Relaxed structures from a DFT study of a Ge dangling bond (backed by two Ge and one O) near the interface of GeO2 on Ge(001)

They can include metastable forms and reference structures, such as a clean host or a free molecule. Learned potentials proposed many of the starting structures, and made any amorphous part.

A reaction's end (Ge124H6O63), relaxed in r2SCAN:
193
Lattice="11.3532 0 0 0 11.3532 0 0.4811 -0.3806 28.5721" pbc="T T T"
O 5.009 4.822 0.107
H 4.363 9.281 0.062
O 5.794 0.554 0.578
O 3.162 2.821 0.82
O 8.579 8.226 0.784
H 11.145 5.422 1.011
Ge 7.212 1.36 1.308
Ge 2.039 7.432 1.279
Ge 9.764 9.47 1.309
Ge 1.974 1.645 1.449
Ge 4.282 4.022 1.512
Ge 10.184 4.354 1.529
Ge 3.869 9.167 1.487
Ge 7.454 7.11 1.656
Ge 0.199 8.394 2.649
Ge 8.607 11.186 2.648
Ge 2.948 5.631 2.745
Ge 3.059 11.175 2.711
Ge 0.183 2.748 2.759
Ge 5.918 2.783 2.827
Ge 5.739 8.353 2.86
Ge 8.745 5.594 3.024
Ge 10.072 1.261 4.088
Ge 1.525 9.875 4.148
Ge 4.495 1.254 4.161
Ge 1.556 4.198 4.195
Ge 7.191 9.86 4.172
Ge 7.261 4.165 4.313
Ge 4.399 6.904 4.277
Ge 10.222 7.047 4.262
Ge 3.026 2.725 5.535
Ge 8.71 2.688 5.601
Ge 2.963 8.42 5.58
Ge 8.682 8.459 5.568
Ge 0.115 11.254 5.589
Ge 5.816 5.542 5.711
Ge 0.206 5.588 5.684
Ge 5.859 11.255 5.662
Ge 1.571 1.334 6.966
Ge 10.103 4.143 7.025
Ge 7.274 7.028 7.007
Ge 4.402 9.822 7.015
Ge 10.07 9.848 7.047
Ge 7.289 1.31 7.064
Ge 4.4 4.101 7.071
Ge 1.612 7.006 7.08
Ge 2.979 -0.09 8.395
Ge 0.182 2.741 8.432
Ge 8.67 5.585 8.408
Ge 5.841 8.419 8.438
Ge 8.682 -0.098 8.499
Ge 5.852 2.715 8.471
Ge 3.016 5.564 8.489
Ge 0.149 8.416 8.453
Ge 4.39 1.301 9.849
Ge 7.267 4.187 9.845
Ge 1.59 9.845 9.837
Ge 10.127 1.337 9.877
Ge 1.573 4.145 9.894
Ge 4.459 6.991 9.886
Ge 10.074 6.982 9.859
Ge 7.234 9.831 9.895
Ge 0.205 -0.092 11.269
Ge 5.773 -0.112 11.284
Ge 3.009 2.721 11.303
Ge 8.71 2.806 11.251
Ge 5.852 5.553 11.312
Ge 11.491 5.576 11.284
Ge 3.02 8.438 11.257
Ge 8.66 8.393 11.295
Ge 7.195 1.414 12.564
Ge 1.596 7.007 12.639
Ge 10.119 9.843 12.645
Ge 1.618 1.28 12.74
Ge 4.397 4.164 12.738
Ge 7.256 6.966 12.749
Ge 10.13 4.153 12.758
Ge 4.383 9.831 12.767
Ge 8.628 -0.008 13.869
Ge 0.261 2.738 14.139
Ge 5.816 2.719 14.13
Ge 2.929 5.582 14.115
Ge 0.239 8.443 14.073
Ge 8.682 5.553 14.189
Ge 5.787 8.37 14.151
Ge 2.991 -0.115 14.266
Ge 10.073 1.268 15.35
Ge 7.281 9.919 15.293
Ge 10.092 7.117 15.469
Ge 7.211 4.147 15.567
Ge 1.541 4.237 15.626
Ge 4.263 7.017 15.603
Ge 4.489 1.274 15.658
Ge 1.544 9.785 15.717
H 10.986 6.492 16.637
Ge 9.123 9.047 16.565
Ge 10.894 10.807 16.726
Ge 8.879 2.839 16.761
Ge 5.976 -0.223 16.898
Ge 3.303 3.069 16.877
Ge 5.62 5.462 16.887
O 9.949 4.191 17.134
Ge 2.912 8.36 17.255
O 4.518 4.218 17.524
Ge 11.444 4.976 17.685
H 6.852 0.596 17.844
O 6.364 6.426 18.191
O 8.371 8.831 18.17
O 8.475 2.106 18.332
O 10.87 0.191 18.36
O 2.486 2.513 18.373
Ge 4.659 9.694 18.372
O 2.021 7.329 18.49
O 3.944 11.074 19.234
O 10.631 7.447 19.309
O 6.827 3.934 19.575
O 5.469 8.732 19.641
O 1.116 9.654 19.606
Ge 0.93 7.92 19.745
Ge 9.181 8.401 19.652
Ge 8.296 2.989 19.819
Ge 6.342 7.222 19.753
Ge 11.131 10.755 19.887
Ge 2.669 2.959 20.05
O 9.765 3.897 20.095
O 3.912 4.161 20.255
O 1.203 3.771 20.528
O 7.944 7.487 20.453
O 9.746 9.84 20.485
Ge 5.561 4.401 20.717
Ge 4.011 0.214 20.894
O 11.616 0.643 20.98
O 5.666 6.127 20.959
O 2.938 1.571 21.066
O 8.088 1.911 21.173
O 5.652 0.667 21.301
Ge 11.012 3.842 21.326
O 1.227 7.514 21.421
O 3.519 10.224 21.882
Ge 6.603 1.889 22.103
O 10.863 5.37 22.111
O 5.905 3.497 22.176
O 10.717 2.673 22.574
O 5.696 8.406 22.57
Ge 11.291 1.027 22.651
Ge 0.416 6.695 22.757
O 10.095 -0.073 23.228
Ge 4.431 9.489 23.17
O 3.418 2.835 23.621
O 10.446 7.543 23.583
O 1.327 0.944 23.708
O 7.006 1.503 23.738
O 7.709 6.406 23.693
Ge 6.121 7.164 23.761
O 4.674 6.132 23.944
O 1.707 6.241 23.853
H 3.931 3.548 24.021
O 3.224 8.618 24.084
O 5.035 10.818 24.136
Ge 3.185 6.927 24.526
Ge 6.576 0.078 24.643
Ge 2.116 2.225 24.604
Ge 9.245 6.715 24.592
O 7.937 10.332 24.608
Ge 9.541 -0.309 24.878
O 0.985 3.527 24.868
O 10.054 5.242 25.094
O 6.033 8.223 25.17
O 10.484 9.754 25.557
H 9.524 0.958 25.708
O 2.81 1.527 26.047
Ge 11.244 4.301 25.973
O 8.742 7.618 26.019
O 6.433 0.66 26.287
O 3.087 6.696 26.259
Ge 7.099 8.002 26.524
O 1.703 10.189 26.469
O 10.383 3.001 26.786
O 0.463 7.72 26.908
Ge 11.535 9.438 26.887
Ge 2.662 0.144 27.088
O 0.871 5.094 27.198
O 6.395 6.597 27.278
Ge 1.747 6.619 27.417
O 6.921 9.445 27.496
O 4.204 10.755 27.457
O 8.125 4.351 27.649
Ge 5.944 10.923 27.552
Ge 9.36 3.22 28.209
Ge 6.953 5.406 28.44
O 10.812 9.915 28.413
O 1.784 0.629 28.52
O 8.603 1.648 28.509

A reaction's end (Ge124H6O63), relaxed in r2SCAN:
193
Lattice="11.3532 0 0 0 11.3532 0 0.4811 -0.3806 28.5721" pbc="T T T"
O 5.011 4.821 0.103
H 4.36 9.281 0.062
O 5.788 0.562 0.583
O 3.162 2.824 0.819
O 8.574 8.228 0.784
H 11.146 5.421 1.012
Ge 7.21 1.366 1.31
Ge 2.032 7.438 1.278
Ge 9.758 9.473 1.305
Ge 1.97 1.649 1.444
Ge 4.281 4.025 1.51
Ge 10.183 4.355 1.53
Ge 3.866 9.169 1.486
Ge 7.45 7.111 1.659
Ge 0.194 8.398 2.65
Ge 8.604 11.189 2.646
Ge 2.946 5.634 2.741
Ge 3.055 11.178 2.708
Ge 0.182 2.75 2.761
Ge 5.916 2.787 2.829
Ge 5.736 8.355 2.861
Ge 8.744 5.595 3.025
Ge 10.071 1.26 4.089
Ge 1.523 9.877 4.147
Ge 4.492 1.256 4.161
Ge 1.558 4.201 4.194
Ge 7.19 9.861 4.172
Ge 7.262 4.167 4.316
Ge 4.396 6.905 4.277
Ge 10.219 7.047 4.265
Ge 3.025 2.727 5.535
Ge 8.71 2.687 5.602
Ge 2.962 8.421 5.581
Ge 8.68 8.46 5.571
Ge 0.114 11.254 5.591
Ge 5.815 5.544 5.712
Ge 0.208 5.587 5.686
Ge 5.858 11.256 5.662
Ge 1.572 1.333 6.967
Ge 10.111 4.136 7.026
Ge 7.274 7.027 7.011
Ge 4.403 9.82 7.016
Ge 7.288 1.31 7.065
Ge 4.399 4.103 7.072
Ge 1.609 7.01 7.082
Ge 10.069 9.848 7.05
Ge 2.979 -0.092 8.394
Ge 0.185 2.73 8.442
Ge 8.682 5.581 8.401
Ge 5.841 8.418 8.443
Ge 8.682 -0.096 8.503
Ge 5.85 2.714 8.472
Ge 3.014 5.567 8.489
Ge 0.146 8.418 8.46
Ge 4.39 1.295 9.85
Ge 7.282 4.18 9.834
Ge 1.591 9.849 9.843
Ge 10.132 1.325 9.895
Ge 1.579 4.141 9.896
Ge 4.453 6.99 9.89
Ge 10.077 6.974 9.863
Ge 7.241 9.828 9.897
Ge 0.2 -0.116 11.3
Ge 5.774 -0.115 11.283
Ge 3.014 2.717 11.307
Ge 8.716 2.802 11.256
Ge 5.881 5.559 11.287
Ge 11.498 5.565 11.288
Ge 3.011 8.441 11.265
Ge 8.662 8.386 11.296
Ge 7.209 1.396 12.563
Ge 1.576 7.018 12.649
Ge 4.458 4.146 12.703
Ge 7.251 6.967 12.746
Ge 10.141 9.783 12.68
Ge 1.613 1.291 12.757
Ge 10.091 4.192 12.767
Ge 4.376 9.839 12.769
Ge 8.623 -0.062 13.85
Ge 3.028 5.623 14.034
Ge 5.867 2.723 14.141
Ge 11.522 2.712 14.136
Ge 5.78 8.371 14.142
Ge 8.721 5.651 14.214
Ge 11.546 8.345 14.17
Ge 2.987 -0.115 14.281
Ge 7.331 9.843 15.299
Ge 10.027 1.203 15.36
Ge 1.804 4.046 15.414
Ge 4.572 1.22 15.645
Ge 7.269 4.181 15.553
Ge 4.283 7.018 15.623
Ge 10.258 6.887 15.716
Ge 1.539 9.773 15.712
H 1.187 4.981 16.546
Ge 9.17 8.903 16.546
Ge 10.87 10.745 16.72
Ge 8.888 2.808 16.763
Ge 3.431 2.984 16.921
Ge 5.658 5.459 16.887
Ge 6.046 11.075 16.899
O 10.222 3.909 17.083
Ge 2.907 8.376 17.262
O 4.534 4.237 17.547
Ge 11.116 5.314 17.692
H 6.9 0.562 17.845
O 6.403 6.428 18.191
O 8.383 8.856 18.167
O 10.815 0.173 18.336
O 8.436 2.125 18.345
O 2.525 2.489 18.366
Ge 4.667 9.698 18.368
O 2.003 7.385 18.523
O 3.959 11.087 19.222
O 10.628 7.506 19.372
O 6.767 3.922 19.576
O 5.461 8.73 19.641
Ge 9.156 8.448 19.671
O 1.098 9.723 19.665
Ge 8.252 3.006 19.828
Ge 6.34 7.226 19.752
Ge 0.933 7.989 19.788
Ge 11.082 10.801 19.891
Ge 2.631 2.96 20.044
O 9.688 3.97 20.098
O 3.862 4.169 20.284
O 1.145 3.763 20.457
O 7.933 7.505 20.464
O 9.706 9.886 20.511
Ge 5.518 4.411 20.725
Ge 3.991 0.226 20.885
O 5.641 6.137 20.948
O 11.526 0.727 20.956
O 2.887 1.561 21.051
O 8.065 1.937 21.191
O 5.623 0.705 21.302
Ge 10.977 3.884 21.291
O 1.247 7.569 21.456
O 3.515 10.227 21.869
Ge 6.575 1.915 22.118
O 10.875 5.424 22.059
O 5.88 3.524 22.19
Ge 11.239 1.087 22.641
O 10.689 2.742 22.568
O 5.693 8.414 22.573
Ge 0.419 6.723 22.763
O 10.047 -0.011 23.231
Ge 4.422 9.497 23.163
O 3.401 2.829 23.603
O 10.443 7.558 23.591
O 1.284 0.971 23.685
O 6.979 1.521 23.75
O 7.705 6.419 23.7
Ge 6.116 7.177 23.77
O 4.67 6.144 23.949
O 1.701 6.246 23.86
H 3.923 3.537 24
O 3.217 8.626 24.08
O 5.021 10.827 24.131
Ge 3.179 6.938 24.53
Ge 6.557 0.09 24.648
Ge 2.099 2.228 24.591
Ge 9.241 6.728 24.597
O 7.923 10.349 24.616
Ge 9.523 -0.282 24.886
O 0.985 3.54 24.871
O 10.051 5.251 25.085
O 6.029 8.235 25.178
O 10.485 9.781 25.539
H 9.502 0.972 25.735
O 2.8 1.515 26.023
Ge 11.238 4.312 25.972
O 8.741 7.634 26.024
O 6.413 0.669 26.292
O 3.08 6.711 26.262
Ge 7.097 8.012 26.53
O 1.701 10.184 26.475
O 10.379 3.009 26.783
O 11.801 7.726 26.894
Ge 11.523 9.445 26.878
Ge 2.653 0.148 27.084
O 0.862 5.105 27.199
O 6.396 6.604 27.28
Ge 1.735 6.632 27.415
O 6.917 9.455 27.503
O 4.194 10.762 27.466
O 8.127 4.359 27.648
Ge 5.934 10.93 27.559
Ge 9.358 3.225 28.209
Ge 6.952 5.41 28.441
O 10.798 9.917 28.404
O 1.776 0.646 28.512
O 8.597 1.654 28.508

A reaction's end (Ge124H6O63), relaxed in HSE06:
193
Lattice="11.3532 0 0 0 11.3532 0 0.4811 -0.3806 28.5721" pbc="T T T"
O 5.006 4.846 0.145
H 4.329 9.307 0.075
O 5.81 0.54 0.57
O 8.584 8.242 0.817
O 3.158 2.831 0.857
H 11.16 5.429 1.026
Ge 7.205 1.351 1.323
Ge 2.033 7.429 1.294
Ge 9.768 9.479 1.334
Ge 1.972 1.652 1.465
Ge 4.278 4.03 1.533
Ge 10.19 4.365 1.54
Ge 3.858 9.173 1.507
Ge 7.456 7.119 1.663
Ge 0.197 8.394 2.666
Ge 3.049 11.18 2.73
Ge 8.604 11.191 2.667
Ge 0.179 2.753 2.771
Ge 5.912 2.779 2.836
Ge 2.943 5.637 2.762
Ge 5.737 8.357 2.868
Ge 8.742 5.598 3.033
Ge 10.069 1.266 4.1
Ge 4.488 1.257 4.174
Ge 1.551 4.202 4.207
Ge 1.518 9.876 4.161
Ge 7.185 9.863 4.183
Ge 7.258 4.165 4.317
Ge 4.395 6.911 4.286
Ge 10.218 7.049 4.275
Ge 3.023 2.73 5.542
Ge 8.707 2.692 5.608
Ge 2.96 8.425 5.587
Ge 8.678 8.463 5.575
Ge 0.109 11.257 5.598
Ge 5.813 5.544 5.715
Ge 0.202 5.591 5.694
Ge 5.855 11.259 5.671
Ge 1.568 1.338 6.97
Ge 10.098 4.147 7.032
Ge 7.271 7.03 7.009
Ge 4.397 9.826 7.022
Ge 7.286 1.315 7.069
Ge 4.397 4.105 7.075
Ge 1.61 7.011 7.085
Ge 10.064 9.851 7.053
Ge 2.975 -0.085 8.398
Ge 0.18 2.745 8.434
Ge 8.666 5.59 8.411
Ge 5.839 8.421 8.438
Ge 8.678 -0.094 8.503
Ge 5.849 2.719 8.474
Ge 3.013 5.568 8.491
Ge 0.145 8.421 8.455
Ge 7.263 4.192 9.846
Ge 1.586 9.849 9.838
Ge 4.386 1.306 9.85
Ge 10.124 1.342 9.876
Ge 1.571 4.148 9.894
Ge 4.456 6.995 9.884
Ge 10.07 6.987 9.86
Ge 7.231 9.834 9.895
Ge 8.709 2.811 11.246
Ge 0.2 -0.087 11.267
Ge 5.77 -0.11 11.281
Ge 3.006 2.725 11.302
Ge 5.847 5.558 11.309
Ge 11.489 5.579 11.281
Ge 3.018 8.442 11.252
Ge 8.657 8.399 11.294
Ge 7.196 1.416 12.554
Ge 1.597 7.01 12.633
Ge 10.117 9.849 12.643
Ge 1.615 1.283 12.737
Ge 4.394 4.168 12.735
Ge 7.252 6.971 12.742
Ge 10.13 4.154 12.752
Ge 4.379 9.833 12.761
Ge 8.623 -0.004 13.866
Ge 0.26 2.742 14.135
Ge 5.819 2.719 14.116
Ge 2.925 5.586 14.111
Ge 0.239 8.448 14.059
Ge 5.783 8.373 14.143
Ge 8.68 5.556 14.172
Ge 2.986 -0.115 14.258
Ge 10.068 1.276 15.344
Ge 7.272 9.925 15.287
Ge 10.09 7.12 15.444
Ge 7.212 4.15 15.549
Ge 4.489 1.276 15.638
Ge 1.541 4.238 15.623
Ge 4.263 7.022 15.594
Ge 1.538 9.786 15.706
Ge 9.123 9.049 16.543
H 11.004 6.506 16.586
Ge 10.89 10.81 16.714
Ge 8.88 2.853 16.754
Ge 5.966 -0.217 16.892
Ge 3.311 3.065 16.858
Ge 5.62 5.459 16.865
O 9.961 4.19 17.119
Ge 2.906 8.361 17.242
O 4.523 4.215 17.491
Ge 11.445 4.976 17.688
H 6.846 0.604 17.834
O 8.392 8.815 18.147
O 6.38 6.404 18.167
O 8.467 2.126 18.32
O 10.878 0.166 18.355
O 2.526 2.484 18.354
Ge 4.651 9.693 18.363
O 2.017 7.325 18.467
O 10.631 7.431 19.3
O 3.948 11.05 19.254
O 6.813 3.924 19.575
Ge 9.184 8.384 19.631
O 5.475 8.706 19.592
O 1.108 9.623 19.589
Ge 6.347 7.205 19.718
Ge 0.928 7.896 19.726
Ge 8.282 2.991 19.812
Ge 11.14 10.73 19.878
Ge 2.669 2.941 20.025
O 9.74 3.9 20.109
O 3.898 4.149 20.24
O 7.941 7.476 20.42
O 1.171 3.715 20.455
O 9.752 9.819 20.458
Ge 5.544 4.398 20.7
Ge 4.014 0.207 20.904
O 5.654 6.122 20.916
O 11.655 0.581 20.988
O 2.954 1.572 21.053
O 8.067 1.913 21.158
O 5.645 0.674 21.314
Ge 11.013 3.817 21.305
O 1.21 7.488 21.399
O 3.536 10.23 21.906
Ge 6.595 1.899 22.099
O 10.912 5.324 22.122
O 5.894 3.5 22.154
O 10.731 2.63 22.531
Ge 11.333 1.002 22.644
O 5.687 8.389 22.577
Ge 0.422 6.68 22.747
O 10.166 -0.108 23.248
Ge 4.445 9.486 23.185
O 10.441 7.503 23.57
O 1.365 0.973 23.698
O 6.991 1.525 23.734
O 3.42 2.884 23.658
O 7.702 6.393 23.688
O 1.718 6.261 23.839
Ge 6.118 7.15 23.759
O 4.671 6.13 23.954
H 3.934 3.59 24.061
O 3.249 8.615 24.106
O 5.07 10.805 24.14
Ge 3.188 6.927 24.534
Ge 6.591 0.1 24.644
Ge 2.123 2.247 24.619
Ge 9.234 6.695 24.582
O 7.956 10.371 24.594
Ge 9.564 -0.304 24.88
O 0.964 3.516 24.892
O 10.039 5.235 25.11
O 6.042 8.203 25.162
O 10.453 9.76 25.622
H 9.556 0.983 25.679
Ge 11.229 4.3 25.987
O 8.727 7.604 25.997
O 2.807 1.548 26.06
O 6.442 0.656 26.291
O 3.072 6.681 26.259
Ge 7.096 7.993 26.517
O 1.681 10.241 26.468
O 10.372 3.011 26.809
O 0.498 7.753 26.948
Ge 11.544 9.46 26.918
Ge 2.667 0.166 27.095
O 0.848 5.114 27.198
O 6.408 6.595 27.285
Ge 1.749 6.617 27.428
O 4.207 10.773 27.446
O 6.898 9.437 27.475
Ge 5.944 10.922 27.549
O 8.11 4.334 27.692
Ge 9.357 3.219 28.232
O 1.805 0.641 28.532
Ge 6.95 5.411 28.452
O 10.848 9.919 28.454
O 8.621 1.65 28.555
